Crystal record: AlGa3VO8 (Cm)

AlGa3VO8 was built from Ga4VO8 (C2/m; itself a constructed crystal) by replacing 25% of the Ga by Al in an ordered pattern.

How was it computed?
HSE06: hybrid DFT, gave the structure
r2SCAN: meta-GGA DFT, relaxed for itself
MACE-MPA-0: machine-learned potential, relaxed for itself

Computing times, on virtual CPUs of a shared AMD EPYC server
Method | k-points | One run
HSE06 | 4×4×4 | 2.5 min on 2 CPUs
r2SCAN | 10×10×10 | 3.8 min on 4 CPUs
HISS | 5×5×5 | 2.5 min on 4 CPUs
MACE-MPA-0 | n/a | under 1 s on 1 CPU
One run is the wall time to compute the 13-atom cell from scratch, at fixed geometry with those k-points, plus any analysis of its bands, orbitals and charges, which differs between methods. Semilocal runs correct the energies, forces and stresses of HSE06 and HISS for a coarse k-mesh, and a single run's time leaves them out.

The HSE06 k-mesh is coarse, which can put its gap about 0.1 eV off. Bulk AlGa3VO8 was computed with parallel spins. At its relaxed geometry under PBEsol, the lower of two antiparallel starts ends within 15 meV per magnetic atom, so the true order is left open.

What does the calculation predict?
Property | Method and value
Band gap (eV) | HSE06 gives 3.19, r2SCAN gives 0.92
Formation energy (eV/atom) | HSE06 gives −2.339, r2SCAN gives −2.438
Spin moment per atom (μB) | HSE06 gives 0.08, r2SCAN gives 0.08
Volume per atom (Å³) | HSE06 gives 10.68, r2SCAN gives 10.71, MACE-MPA-0 gives 11.14

The hybrid HISS in a DFT program disagrees on the band gap, giving 4.52 eV. PBEsol+DMFT in the program w2dynamics has no result, as its self-consistent loop didn't settle.

What is known of its stability?
At 0 K, HSE06 finds no imaginary vibration at the zone centre.

Where are the atoms?
The crystal is monoclinic (Cm). Its primitive cell in POSCAR format:
AlGa3VO8
1.0
0 -2.9945 0
-6.0466 1.4973 0.0247
-0.691 1.4973 -7.6683
O V Al Ga
8 1 1 3
Direct
0.8859 0.4607 0.3111
0.1094 0.5297 0.6891
0.8395 0.8955 0.7835
0.1655 0.1098 0.2212
0.6458 0.8384 0.4532
0.3531 0.1711 0.535
0.5603 0.1942 0.9263
0.4416 0.8065 0.0768
0.0032 0.0021 0.0043
0.7587 0.1526 0.3648
0.2413 0.8473 0.6353
0.5382 0.3595 0.7169
0.4575 0.6325 0.2824